Relaxed crystal structures

Mg2Au5Al (Pbam), relaxed in r2SCAN:
{"group": "Pbam", "cell": {"a": 5.628, "b": 11.144, "c": 4.337}, "sites": [["Mg", "4g", 0.1759, 0.1424, 0], ["Au", "2b", 0, 0, 0.5], ["Au", "4g", 0.183, 0.3994, 0], ["Au", "4h", 0.0656, 0.7374, 0.5], ["Al", "2d", 0, 0.5, 0.5]]}

Mg2Pd5Tl (Pbam), relaxed in r2SCAN:
{"group": "Pbam", "cell": {"a": 5.602, "b": 11.096, "c": 4.141}, "sites": [["Mg", "4g", 0.1921, 0.1395, 0], ["Pd", "2b", 0, 0, 0.5], ["Pd", "4g", 0.2162, 0.3807, 0], ["Pd", "4h", 0.0527, 0.7485, 0.5], ["Tl", "2d", 0, 0.5, 0.5]]}

Mg2Pd5Bi (Pbam), relaxed in r2SCAN:
{"group": "Pbam", "cell": {"a": 5.667, "b": 11.141, "c": 4.182}, "sites": [["Mg", "4g", 0.1842, 0.1433, 0], ["Pd", "2b", 0, 0, 0.5], ["Pd", "4g", 0.2167, 0.3821, 0], ["Pd", "4h", 0.0553, 0.7486, 0.5], ["Bi", "2d", 0, 0.5, 0.5]]}

Mg2Pd5Sb (Pbam), relaxed in r2SCAN:
{"group": "Pbam", "cell": {"a": 5.555, "b": 10.9, "c": 4.213}, "sites": [["Mg", "4g", 0.1756, 0.1433, 0], ["Pd", "2b", 0, 0, 0.5], ["Pd", "4g", 0.1981, 0.3891, 0], ["Pd", "4h", 0.0695, 0.7442, 0.5], ["Sb", "2d", 0, 0.5, 0.5]]}

Mg2Pd5Cu (Pbam), relaxed in r2SCAN:
{"group": "Pbam", "cell": {"a": 5.385, "b": 10.525, "c": 4.168}, "sites": [["Mg", "4g", 0.173, 0.1351, 0], ["Pd", "2b", 0, 0, 0.5], ["Pd", "4g", 0.1778, 0.3903, 0], ["Pd", "4h", 0.0969, 0.7422, 0.5], ["Cu", "2d", 0, 0.5, 0.5]]}

Mg2Pd4CdTl (Pbam), relaxed in r2SCAN:
{"group": "Pbam", "cell": {"a": 5.794, "b": 11.266, "c": 4.153}, "sites": [["Mg", "4g", 0.2386, 0.158, 0], ["Cd", "2b", 0, 0, 0.5], ["Pd", "4g", 0.252, 0.393, 0], ["Pd", "4h", 0.0092, 0.7506, 0.5], ["Tl", "2d", 0, 0.5, 0.5]]}
